Relaxed structures from a DFT study of these cases:
- a Si dangling bond (backed by three Si, a model of the Pb1 centre) with Sb in place of the Si near the interface of SiO2 on Si(001)
- a Si dangling bond (backed by three Si, a model of the Pb1 centre) near the interface of SiO2 on Si(001)

They can include metastable forms and reference structures, such as a clean host or a free molecule. Learned potentials proposed many of the starting structures, and made any amorphous part.

A periodic cell (H5O86SbSi165), relaxed in r2SCAN:
257
Lattice="12.1738 0 0 0 12.1738 0 -0.3008 0.1299 29.8115" pbc="T T T"
O 0.972 8.332 0.009
O 5.982 6.069 0.105
Si 9.357 11.255 0.085
O 3.821 1.397 0.216
Sb 6.837 10.492 0.273
Si 2.469 8.954 0.407
Si 2.271 0.931 0.542
O 10.377 10.072 0.479
Si 4.49 5.561 0.642
Si 11.734 7.68 0.638
Si 5.293 1.934 0.718
Si 11.918 3.913 0.738
Si 7.471 6.606 0.682
Si 9.573 3.28 0.895
O 9.852 0.297 1.01
Si 2.329 10.988 1.683
Si 3.522 7.345 1.828
Si 10.898 9.433 1.923
Si 6.1 0.114 1.972
Si 1.122 2.436 1.954
Si 8.424 4.955 2.04
Si 12.107 5.872 1.991
Si 7.211 8.554 1.969
Si 4.822 3.752 2.078
Si 9.66 1.39 2.219
Si 0.513 10.421 3.16
Si 4.165 11.569 3.167
Si 2.923 3.144 3.324
Si 1.77 6.643 3.265
Si 5.323 7.999 3.259
Si 9.043 9.095 3.342
Si 11.584 1.779 3.448
Si 6.649 4.284 3.418
Si 10.252 5.556 3.393
Si 7.814 0.689 3.452
Si 1.124 8.553 4.545
Si 3.542 1.226 4.58
Si 4.753 9.804 4.638
Si 10.878 3.677 4.697
Si 2.366 4.92 4.731
Si 5.995 6.174 4.659
Si 8.442 10.96 4.682
Si -0.048 12.11 4.727
Si 7.208 2.484 4.801
Si 9.656 7.343 4.77
Si 1.776 0.612 6.03
Si 5.334 1.836 6.032
Si 11.525 7.971 6.028
Si 2.928 9.158 5.979
Si 6.594 10.369 6.023
Si 9.068 3.076 6.089
Si 0.521 4.306 6.053
Si 4.202 5.527 6.052
Si 7.804 6.737 6.07
Si 10.263 11.557 6.055
Si 9.67 1.23 7.406
Si 1.14 2.457 7.38
Si 4.776 3.676 7.395
Si 8.431 4.906 7.425
Si -0.072 6.136 7.399
Si 3.566 7.355 7.386
Si 7.205 8.561 7.42
Si 10.88 9.757 7.427
Si 2.357 10.967 7.39
Si 5.985 12.196 7.39
Si 7.823 0.639 8.743
Si 11.493 1.859 8.755
Si 2.955 3.078 8.751
Si 6.601 4.274 8.769
Si 10.272 5.525 8.76
Si 1.753 6.726 8.757
Si 5.387 7.94 8.777
Si 9.043 9.146 8.781
Si 0.531 10.395 8.768
Si 4.171 11.574 8.758
Si -0.075 0.054 10.127
Si 3.56 1.246 10.103
Si 7.233 2.46 10.124
Si 10.896 3.695 10.117
Si 2.372 4.9 10.122
Si 5.986 6.095 10.142
Si 9.637 7.307 10.146
Si 1.123 8.549 10.103
Si 4.784 9.766 10.127
Si 8.435 10.999 10.111
Si 1.745 0.661 11.494
Si 5.391 1.845 11.456
Si 9.062 3.104 11.477
Si 0.567 4.278 11.483
Si 4.169 5.496 11.531
Si 7.814 6.68 11.518
Si 11.479 7.927 11.469
Si 2.947 9.138 11.454
Si 6.61 10.396 11.472
Si 10.258 11.626 11.467
Si 9.68 1.298 12.832
Si -0.034 6.102 12.823
Si 7.187 8.549 12.801
Si 10.831 9.767 12.78
Si 2.332 10.961 12.781
Si 5.995 12.223 12.839
Si 1.186 2.484 12.903
Si 4.807 3.638 12.86
Si 8.445 4.866 12.93
Si 3.531 7.348 12.866
Si 8.99 9.197 14.133
Si 0.499 10.325 14.103
Si 4.141 11.551 14.145
Si 7.829 0.747 14.171
Si 11.496 1.902 14.224
Si 10.355 5.511 14.2
Si 5.373 7.979 14.18
Si 3.052 3.011 14.298
Si 6.578 4.226 14.291
Si 1.737 6.697 14.264
Si 8.37 11.066 15.449
Si -0.099 12.154 15.432
Si 5.977 6.164 15.505
Si 9.722 7.402 15.452
Si 3.592 1.101 15.641
Si 2.508 4.891 15.614
Si 1.051 8.547 15.574
Si 4.775 9.782 15.566
Si 10.924 3.711 15.65
Si 7.152 2.392 15.759
Si 7.944 6.59 16.667
Si 10.28 11.441 16.736
Si 1.776 0.106 16.821
Si 2.83 9.355 16.837
Si 6.444 10.927 16.793
Si 8.891 3.552 16.902
Si 0.686 4.325 16.937
Si 11.252 8.465 16.904
Si 5.542 1.049 17.01
Si 4.307 5.574 17.034
O 8.29 5.062 17.147
O 10.731 9.96 17.274
O 2.323 10.824 17.341
O 0.403 5.787 17.6
H 4.798 4.35 17.738
H 10.034 0.156 17.903
O 7.846 7.623 17.927
O 1.265 0.772 18.216
O 1.046 3.361 18.208
O 3.066 8.425 18.182
O 6.892 10.162 18.19
O 9.234 3.103 18.442
O 11.353 7.848 18.415
Si 4.144 7.303 18.671
Si 11.716 6.344 18.847
Si 7.031 8.678 18.83
O 10.374 5.471 18.987
O 5.537 8.081 18.98
Si 1.593 2.102 19.058
Si 4.616 1.352 19.211
O 3.205 2.197 19.244
Si 9.677 4.153 19.605
O 4.337 12.027 19.811
O 5.628 2.144 20.201
O 0.429 6.314 20.178
O 3.717 6.72 20.151
O 7.838 8.815 20.22
O 0.803 1.988 20.467
O 10.777 3.427 20.502
O 8.411 4.646 20.451
H 2.143 11.013 20.594
O 6.075 5.724 20.803
O 10.603 0.881 21.131
O 8.013 1.483 21.07
H 2.411 7.963 21.1
O 8.722 11.154 21.119
Si 3.474 11.394 21.057
Si 11.549 2.206 21.191
Si 4.711 6.36 21.403
Si 6.564 2.035 21.516
Si 7.274 4.931 21.538
Si 8.133 9.707 21.538
Si 9.121 0.449 21.639
Si 0.547 6.929 21.664
O 4.223 10.1 21.678
O 1.715 8.039 21.761
O 6.736 3.521 22.133
O 11.321 7.622 22.058
O 3.363 0.352 22.214
O 5.075 7.704 22.21
O 4.012 5.245 22.336
O 6.737 9.828 22.333
O 9.218 9.046 22.516
O 5.881 1.071 22.637
O 0.805 5.664 22.64
Si 5.247 9.265 22.595
O 11.784 2.658 22.726
O 7.776 5.846 22.778
Si 4.356 1.135 23.214
O 3.92 2.684 23.175
O 9.976 4.585 23.203
Si 10.403 8.234 23.223
O 9.04 0.54 23.255
Si 3.89 4.23 23.592
Si 11.006 3.522 23.854
Si 8.958 5.657 23.868
O 9.737 7.048 24.114
Si 1.092 5.302 24.18
O 11.312 9.144 24.216
O 4.985 9.436 24.194
O 2.467 4.489 24.302
O 11.318 0.248 24.446
Si 9.866 0.94 24.576
O 4.268 0.453 24.688
O 10.102 2.529 24.747
O -0.085 4.331 24.741
O 5.057 4.513 24.686
O 1.159 6.668 25.024
O 1.717 11.999 24.958
O 4.81 7.055 25.129
O 8.398 5.109 25.273
Si 5.441 8.509 25.448
O 7.07 8.497 25.591
Si 0.237 12.164 25.596
Si 11.198 9.379 25.825
Si 3.104 12.279 25.762
O 9.084 0.444 25.876
Si 4.955 5.625 25.86
O 9.604 9.423 26.08
O -0.231 10.756 26.287
Si 1.135 7.379 26.473
O 2.277 8.526 26.493
O 0.328 1.321 26.558
O 11.88 8.139 26.632
Si 8.089 9.259 26.603
O 2.924 1.399 26.731
Si 7.753 5.072 26.747
O 6.291 5.758 26.749
O 3.322 11.009 26.733
O 3.687 5.255 26.771
O 7.485 10.751 26.805
O 4.831 8.975 26.879
O 7.445 3.553 27.188
Si 8.307 12.098 27.167
Si 3.336 9.481 27.255
Si 1.569 1.931 27.454
O 1.758 3.553 27.613
O 1.395 6.213 27.588
O 7.295 1.035 27.743
Si 2.485 5.01 27.812
O 8.739 5.861 27.77
O 8.186 8.457 28.003
O 9.366 11.744 28.341
Si 7.294 2.51 28.404
Si 8.745 7.145 28.793
O 3.017 9.377 28.841
O 1.279 1.215 28.882
H -0.156 4.281 29.14
O 5.91 2.588 29.257
O 8.577 2.798 29.34
O 3.163 5.157 29.279
O 10.274 7.417 29.324

A periodic cell (H5O86SbSi165, charge +1, net moment 1 μB), relaxed in r2SCAN:
257
Lattice="12.1738 0 0 0 12.1738 0 -0.3008 0.1299 29.8115" pbc="T T T"
O 0.967 8.329 0.011
O 5.976 6.065 0.105
Si 9.359 11.255 0.075
O 3.818 1.399 0.223
Sb 6.835 10.495 0.26
Si 2.465 8.953 0.393
Si 2.267 0.936 0.53
O 10.37 10.065 0.474
Si 4.483 5.56 0.629
Si 11.727 7.676 0.629
Si 5.294 1.936 0.709
Si 11.91 3.914 0.729
Si 7.467 6.607 0.672
Si 9.564 3.278 0.888
O 9.858 0.288 1.013
Si 2.325 10.989 1.685
Si 3.519 7.345 1.83
Si 10.89 9.431 1.918
Si 6.099 0.111 1.968
Si 1.113 2.44 1.953
Si 8.418 4.954 2.036
Si 12.102 5.87 1.995
Si 7.205 8.557 1.961
Si 4.817 3.753 2.079
Si 9.656 1.387 2.214
Si 0.508 10.417 3.153
Si 4.164 11.568 3.161
Si 2.918 3.141 3.318
Si 1.766 6.642 3.261
Si 5.321 7.999 3.253
Si 9.037 9.091 3.336
Si 7.81 0.686 3.447
Si 11.577 1.78 3.446
Si 6.644 4.283 3.415
Si 10.245 5.552 3.39
Si 1.121 8.553 4.548
Si 3.541 1.224 4.581
Si 4.75 9.803 4.637
Si 10.873 3.675 4.7
Si 2.359 4.916 4.732
Si 5.989 6.172 4.659
Si 8.44 10.957 4.681
Si 12.123 12.108 4.724
Si 7.206 2.481 4.799
Si 9.65 7.341 4.768
Si 1.771 0.61 6.026
Si 5.331 1.837 6.031
Si 4.197 5.523 6.049
Si 11.52 7.969 6.024
Si 2.926 9.159 5.977
Si 6.591 10.368 6.019
Si 9.062 3.075 6.089
Si 0.516 4.305 6.054
Si 7.8 6.735 6.068
Si 10.26 11.556 6.051
Si 9.666 1.229 7.407
Si 1.136 2.454 7.379
Si 4.772 3.673 7.397
Si 8.426 4.905 7.426
Si 12.096 6.136 7.401
Si 3.562 7.354 7.385
Si 7.201 8.56 7.42
Si 10.877 9.756 7.425
Si 2.355 10.966 7.391
Si 5.984 12.196 7.389
Si 7.819 0.639 8.742
Si 11.488 1.858 8.754
Si 2.951 3.075 8.75
Si 6.598 4.273 8.768
Si 10.268 5.523 8.759
Si 1.75 6.725 8.755
Si 5.384 7.937 8.774
Si 9.039 9.146 8.778
Si 0.526 10.394 8.765
Si 4.167 11.575 8.756
Si -0.078 0.053 10.125
Si 3.558 1.245 10.105
Si 7.229 2.459 10.124
Si 10.892 3.694 10.117
Si 2.367 4.897 10.12
Si 5.982 6.093 10.141
Si 9.632 7.307 10.142
Si 1.12 8.548 10.099
Si 4.781 9.766 10.124
Si 8.432 10.999 10.109
Si 1.74 0.661 11.492
Si 5.388 1.846 11.456
Si 9.058 3.104 11.476
Si 0.564 4.276 11.482
Si 4.167 5.492 11.528
Si 7.811 6.68 11.517
Si 11.475 7.927 11.465
Si 2.942 9.137 11.452
Si 6.605 10.398 11.47
Si 10.253 11.629 11.464
Si 9.677 1.299 12.831
Si -0.038 6.103 12.816
Si 7.182 8.55 12.795
Si 10.828 9.769 12.772
Si 2.329 10.962 12.778
Si 5.993 12.225 12.838
Si 1.183 2.484 12.902
Si 4.803 3.638 12.86
Si 8.44 4.865 12.926
Si 3.529 7.345 12.859
Si 8.986 9.201 14.13
Si 0.491 10.327 14.102
Si 4.135 11.553 14.143
Si 7.825 0.75 14.17
Si 11.491 1.905 14.222
Si 10.354 5.511 14.197
Si 5.369 7.979 14.18
Si 3.049 3.01 14.297
Si 6.577 4.226 14.291
Si 1.734 6.694 14.261
Si 9.719 7.404 15.439
Si 8.364 11.067 15.444
Si -0.105 12.158 15.43
Si 5.972 6.163 15.5
Si 3.591 1.101 15.64
Si 10.922 3.714 15.649
Si 2.507 4.891 15.611
Si 1.046 8.545 15.563
Si 4.77 9.784 15.561
Si 7.148 2.392 15.76
Si 7.942 6.594 16.667
Si 10.273 11.446 16.735
Si 1.771 0.108 16.82
Si 2.824 9.354 16.837
Si 6.437 10.931 16.794
Si 8.889 3.554 16.903
Si 0.683 4.33 16.939
Si 11.245 8.467 16.906
Si 5.538 1.052 17.013
Si 4.306 5.572 17.035
O 8.288 5.066 17.136
O 10.73 9.963 17.263
O 2.314 10.823 17.332
O 0.403 5.794 17.594
H 4.796 4.343 17.727
H 10.026 0.157 17.904
O 7.847 7.63 17.92
O 1.262 0.776 18.212
O 1.041 3.362 18.204
O 3.061 8.42 18.174
O 6.889 10.165 18.185
O 9.231 3.105 18.439
O 11.345 7.848 18.41
Si 4.141 7.302 18.673
Si 11.716 6.345 18.848
Si 7.028 8.681 18.83
O 10.376 5.467 18.976
O 5.534 8.083 18.965
Si 1.589 2.105 19.059
Si 4.609 1.355 19.215
O 3.201 2.203 19.236
Si 9.676 4.154 19.606
O 4.326 12.028 19.804
O 3.716 6.72 20.149
O 5.625 2.146 20.198
O 0.431 6.321 20.174
O 7.833 8.816 20.218
O 8.409 4.653 20.444
O 0.801 1.99 20.465
O 10.777 3.429 20.5
H 2.136 11.013 20.595
O 6.072 5.725 20.798
O 10.6 0.881 21.123
O 8.01 1.482 21.061
H 2.413 7.973 21.112
O 8.721 11.153 21.112
Si 3.467 11.395 21.057
Si 11.545 2.205 21.191
Si 4.711 6.36 21.404
Si 6.564 2.036 21.513
Si 7.273 4.933 21.533
Si 8.13 9.709 21.537
Si 9.118 0.449 21.632
Si 0.547 6.931 21.665
O 4.219 10.101 21.673
O 1.713 8.04 21.769
O 6.738 3.523 22.127
O 11.319 7.624 22.053
O 3.361 0.356 22.21
O 5.075 7.708 22.205
O 4.01 5.247 22.336
O 6.733 9.833 22.329
O 9.213 9.045 22.513
O 5.88 1.073 22.634
O 0.8 5.661 22.635
Si 5.245 9.268 22.591
O 11.779 2.655 22.725
O 7.776 5.85 22.771
O 9.037 0.543 23.248
Si 4.355 1.137 23.211
O 3.918 2.686 23.172
O 9.974 4.585 23.199
Si 10.401 8.234 23.219
Si 3.887 4.231 23.591
Si 11.002 3.521 23.852
Si 8.958 5.659 23.862
O 9.737 7.048 24.112
Si 1.088 5.301 24.175
O 11.308 9.145 24.212
O 4.982 9.438 24.19
O 2.466 4.491 24.302
O 11.312 0.247 24.442
Si 9.861 0.942 24.569
O 4.266 0.455 24.685
O 10.098 2.529 24.747
O -0.087 4.329 24.739
O 5.055 4.511 24.686
O 1.153 6.668 25.02
O 1.713 12.002 24.954
O 4.809 7.055 25.127
O 8.393 5.11 25.266
Si 5.438 8.51 25.443
O 7.067 8.496 25.587
Si 0.233 12.164 25.589
Si 11.196 9.381 25.82
Si 3.101 12.282 25.756
O 9.075 0.442 25.867
Si 4.953 5.625 25.857
O 9.602 9.424 26.08
O -0.234 10.758 26.284
Si 1.129 7.381 26.465
O 2.273 8.527 26.489
O 0.322 1.322 26.554
O 11.877 8.142 26.631
Si 8.087 9.258 26.597
O 2.92 1.401 26.728
Si 7.749 5.07 26.738
O 3.318 11.013 26.731
O 3.687 5.259 26.773
O 6.287 5.755 26.751
O 7.481 10.748 26.811
O 4.828 8.977 26.875
O 7.444 3.55 27.18
Si 3.333 9.483 27.244
Si 8.304 12.096 27.16
Si 1.563 1.935 27.441
O 1.751 3.556 27.609
O 1.39 6.217 27.586
O 7.29 1.029 27.745
Si 2.478 5.013 27.802
O 8.736 5.853 27.767
O 8.183 8.456 28
O 9.367 11.75 28.336
Si 7.291 2.507 28.393
Si 8.741 7.141 28.78
O 3.013 9.379 28.835
O 1.275 1.224 28.877
H -0.155 4.282 29.134
O 5.907 2.59 29.253
O 8.57 2.795 29.337
O 3.152 5.158 29.277
O 10.269 7.409 29.323

A periodic cell (H5O86SbSi165, charge +2), relaxed in r2SCAN:
257
Lattice="12.1738 0 0 0 12.1738 0 -0.3008 0.1299 29.8115" pbc="T T T"
O 0.965 8.327 0.017
O 5.974 6.063 0.109
Si 9.365 11.255 0.069
O 3.817 1.402 0.232
Sb 6.836 10.497 0.249
Si 2.464 8.95 0.384
Si 2.265 0.941 0.522
O 10.371 10.059 0.472
Si 4.479 5.559 0.619
Si 11.723 7.673 0.623
Si 5.297 1.939 0.702
Si 11.907 3.917 0.723
Si 7.467 6.608 0.665
Si 9.559 3.277 0.885
O 9.866 0.282 1.016
Si 2.325 10.99 1.691
Si 3.519 7.345 1.835
Si 10.887 9.432 1.918
Si 6.101 0.108 1.967
Si 1.109 2.445 1.955
Si 8.415 4.955 2.034
Si 12.101 5.869 2.002
Si 7.202 8.56 1.957
Si 4.815 3.755 2.082
Si 9.656 1.384 2.21
Si 0.508 10.415 3.15
Si 5.322 8 3.25
Si 4.166 11.57 3.157
Si 2.918 3.14 3.315
Si 1.765 6.644 3.26
Si 9.034 9.089 3.333
Si 7.809 0.685 3.444
Si 11.574 1.782 3.445
Si 6.644 4.284 3.414
Si 10.242 5.551 3.39
Si 3.545 1.224 4.585
Si 1.122 8.555 4.553
Si 4.751 9.805 4.639
Si 10.872 3.675 4.706
Si 2.356 4.914 4.736
Si 5.986 6.172 4.662
Si 8.441 10.957 4.683
Si 12.123 12.108 4.724
Si 7.208 2.479 4.8
Si 9.648 7.342 4.77
Si 1.771 0.61 6.025
Si 5.332 1.839 6.032
Si 4.195 5.522 6.049
Si 11.519 7.97 6.024
Si 2.928 9.162 5.978
Si 6.592 10.369 6.018
Si 9.061 3.076 6.091
Si 0.514 4.307 6.056
Si 7.799 6.735 6.069
Si 10.26 11.558 6.05
Si 9.667 1.23 7.41
Si 1.136 2.453 7.382
Si 4.772 3.673 7.402
Si 8.425 4.906 7.429
Si 12.095 6.138 7.405
Si 3.562 7.355 7.387
Si 7.2 8.561 7.422
Si 10.879 9.758 7.426
Si 2.357 10.969 7.394
Si 5.985 12.198 7.392
Si 7.818 0.641 8.744
Si 11.487 1.86 8.755
Si 2.951 3.074 8.752
Si 6.599 4.274 8.77
Si 10.268 5.523 8.761
Si 1.751 6.725 8.755
Si 5.384 7.938 8.776
Si 9.039 9.149 8.777
Si 0.526 10.397 8.765
Si 4.168 11.579 8.757
Si -0.076 0.055 10.126
Si 3.559 1.246 10.11
Si 7.229 2.461 10.127
Si 10.892 3.695 10.119
Si 2.366 4.897 10.12
Si 5.982 6.094 10.142
Si 9.631 7.31 10.14
Si 1.122 8.55 10.097
Si 4.782 9.769 10.125
Si 8.434 11.001 10.109
Si 1.738 0.663 11.494
Si 5.389 1.849 11.458
Si 9.06 3.105 11.477
Si 0.566 4.276 11.483
Si 4.169 5.491 11.528
Si 7.813 6.682 11.518
Si 11.475 7.929 11.463
Si 2.941 9.139 11.454
Si 6.604 10.402 11.471
Si 10.252 11.634 11.463
Si 9.677 1.3 12.833
Si -0.036 6.106 12.811
Si 7.181 8.552 12.791
Si 10.829 9.772 12.765
Si 2.33 10.964 12.778
Si 5.994 12.228 12.84
Si 1.185 2.485 12.905
Si 4.803 3.639 12.863
Si 8.44 4.866 12.925
Si 3.531 7.344 12.854
Si 8.987 9.206 14.13
Si 0.487 10.33 14.105
Si 4.133 11.555 14.144
Si 7.825 0.753 14.172
Si 11.492 1.908 14.221
Si 10.359 5.51 14.198
Si 5.37 7.98 14.183
Si 3.05 3.01 14.301
Si 6.582 4.226 14.293
Si 1.737 6.692 14.263
Si 9.721 7.406 15.428
Si 8.363 11.069 15.444
Si -0.107 12.162 15.431
Si 5.972 6.162 15.498
Si 3.593 1.102 15.643
Si 10.926 3.715 15.65
Si 2.512 4.892 15.613
Si 1.044 8.543 15.555
Si 4.769 9.787 15.558
Si 7.148 2.394 15.763
Si 7.946 6.598 16.672
Si 10.271 11.451 16.74
Si 1.77 0.112 16.823
Si 2.821 9.353 16.843
Si 6.435 10.937 16.799
Si 8.892 3.555 16.906
Si 0.686 4.333 16.945
Si 11.242 8.468 16.913
Si 5.538 1.057 17.02
Si 4.311 5.572 17.04
O 8.292 5.069 17.126
O 10.733 9.966 17.257
O 2.31 10.822 17.327
O 0.401 5.8 17.59
H 4.8 4.336 17.722
H 10.022 0.159 17.909
O 7.85 7.638 17.916
O 1.259 0.781 18.21
O 1.041 3.365 18.206
O 3.06 8.416 18.171
O 6.892 10.168 18.184
O 9.231 3.107 18.439
O 11.34 7.848 18.411
Si 4.143 7.302 18.678
Si 7.03 8.685 18.834
Si 11.716 6.344 18.852
O 10.377 5.464 18.972
O 5.535 8.086 18.954
Si 1.588 2.106 19.064
Si 4.607 1.355 19.224
O 3.201 2.205 19.23
Si 9.678 4.153 19.611
O 4.321 12.026 19.8
O 3.719 6.72 20.15
O 5.624 2.147 20.201
O 0.435 6.322 20.173
O 7.834 8.816 20.218
O 8.409 4.654 20.442
O 0.802 1.988 20.467
O 10.783 3.427 20.497
H 2.136 11.008 20.594
O 6.072 5.724 20.796
O 10.599 0.879 21.119
O 8.009 1.482 21.056
H 2.419 7.97 21.117
O 8.72 11.152 21.11
Si 3.467 11.391 21.058
Si 11.545 2.202 21.194
Si 4.712 6.357 21.408
Si 6.565 2.035 21.516
Si 7.273 4.933 21.534
Si 8.132 9.709 21.541
Si 9.117 0.449 21.63
Si 0.551 6.928 21.668
O 4.223 10.098 21.669
O 1.718 8.036 21.773
O 6.74 3.522 22.127
O 11.322 7.622 22.052
O 3.363 0.354 22.207
O 5.076 7.706 22.205
O 4.01 5.244 22.337
O 6.735 9.829 22.331
O 9.218 9.044 22.512
O 5.881 1.072 22.634
O 0.801 5.655 22.634
Si 5.246 9.267 22.592
O 11.777 2.65 22.727
O 7.778 5.852 22.769
O 9.034 0.545 23.245
Si 4.356 1.135 23.21
O 3.917 2.684 23.171
O 9.975 4.583 23.197
Si 10.405 8.233 23.218
Si 3.887 4.227 23.592
Si 11.001 3.519 23.853
Si 8.96 5.659 23.858
O 9.74 7.047 24.111
Si 1.087 5.296 24.175
O 11.312 9.143 24.212
O 4.981 9.436 24.191
O 2.466 4.49 24.306
O 11.306 0.243 24.443
Si 9.856 0.942 24.567
O 4.265 0.452 24.685
O 10.095 2.529 24.749
O -0.087 4.326 24.74
O 5.055 4.508 24.687
O 1.151 6.665 25.019
O 1.71 12.003 24.953
O 4.809 7.052 25.129
O 8.395 5.11 25.263
Si 5.438 8.508 25.442
O 7.066 8.493 25.588
Si 0.229 12.162 25.587
Si 11.196 9.38 25.818
Si 3.098 12.281 25.753
O 9.066 0.444 25.865
Si 4.954 5.622 25.857
O 9.602 9.425 26.079
O -0.234 10.756 26.286
Si 1.126 7.38 26.462
O 2.27 8.525 26.489
O 0.317 1.32 26.554
O 11.874 8.14 26.634
Si 8.088 9.255 26.593
O 2.918 1.401 26.728
Si 7.75 5.064 26.732
O 3.314 11.014 26.733
O 3.689 5.257 26.778
O 6.288 5.749 26.754
O 7.48 10.743 26.818
O 4.827 8.976 26.875
O 7.448 3.542 27.174
Si 3.331 9.483 27.236
Si 8.303 12.094 27.157
Si 1.559 1.936 27.433
O 1.746 3.556 27.61
O 1.388 6.218 27.587
O 7.287 1.021 27.755
Si 2.474 5.012 27.796
O 8.736 5.843 27.768
O 8.185 8.453 27.999
O 9.371 11.751 28.333
Si 7.29 2.504 28.387
Si 8.74 7.135 28.77
O 3.012 9.378 28.833
O 1.274 1.229 28.876
H -0.151 4.285 29.132
O 5.906 2.594 29.25
O 8.566 2.793 29.338
O 3.144 5.157 29.278
O 10.267 7.4 29.325
